Relaxed structures from a DFT study of a 5-layer stack of MoS2 in AbA CaC AcA CaC AcA stacking; sites lettered from the bottom, anions in capitals

They can include metastable forms, forms that only their symmetry keeps from distorting, and reference structures, such as a clean host or a free molecule. Many lattices were held, and may come from another functional.

A free-standing sheet (5 Mo and 10 S atoms), relaxed in r2SCAN+rVV10:
15
Lattice="2.7463 -1.5856 0 2.7463 1.5856 0 0 0 43" pbc="T T F"
S 0 0 7.499
Mo 1.831 0 9.058
S 0 0 10.616
S 3.662 0 13.713
Mo 0 0 15.271
S 3.662 0 16.83
S 0 0 19.937
Mo 3.662 0 21.496
S 0 0 23.055
S 3.662 0 26.162
Mo 0 0 27.721
S 3.662 0 29.28
S 0 0 32.395
Mo 3.662 0 33.954
S 0 0 35.513

A free-standing sheet (5 Mo and 10 S atoms), relaxed in rev-vdW-DF2:
15
Lattice="2.7394 -1.5816 0 2.7394 1.5816 0 0 0 43" pbc="T T F"
S 0 0 7.576
Mo 1.826 0 9.147
S 0 0 10.719
S 3.653 0 13.737
Mo 0 0 15.309
S 3.653 0 16.881
S 0 0 19.922
Mo 3.653 0 21.495
S 0 0 23.068
S 3.653 0 26.109
Mo 0 0 27.681
S 3.653 0 29.254
S 0 0 32.295
Mo 3.653 0 33.868
S 0 0 35.439

A free-standing sheet (5 Mo and 10 S atoms), relaxed in optB86b-vdW:
15
Lattice="2.7376 -1.5805 0 2.7376 1.5805 0 0 0 43" pbc="T T F"
S 0 0 7.53
Mo 1.825 0 9.101
S 0 0 10.674
S 3.65 0 13.721
Mo 0 0 15.294
S 3.65 0 16.867
S 0 0 19.925
Mo 3.65 0 21.498
S 0 0 23.071
S 3.65 0 26.129
Mo 0 0 27.702
S 3.65 0 29.275
S 0 0 32.333
Mo 3.65 0 33.906
S 0 0 35.477

A free-standing sheet (5 Mo and 10 S atoms), relaxed in LDA:
15
Lattice="2.7023 -1.5602 0 2.7023 1.5602 0 0 0 43" pbc="T T F"
S 0 0 7.878
Mo 1.802 0 9.435
S 0 0 10.993
S 3.603 0 13.889
Mo 0 0 15.447
S 3.603 0 17.006
S 0 0 19.935
Mo 3.603 0 21.494
S 0 0 23.053
S 3.603 0 25.981
Mo 0 0 27.54
S 3.603 0 29.099
S 0 0 32.025
Mo 3.603 0 33.584
S 0 0 35.14
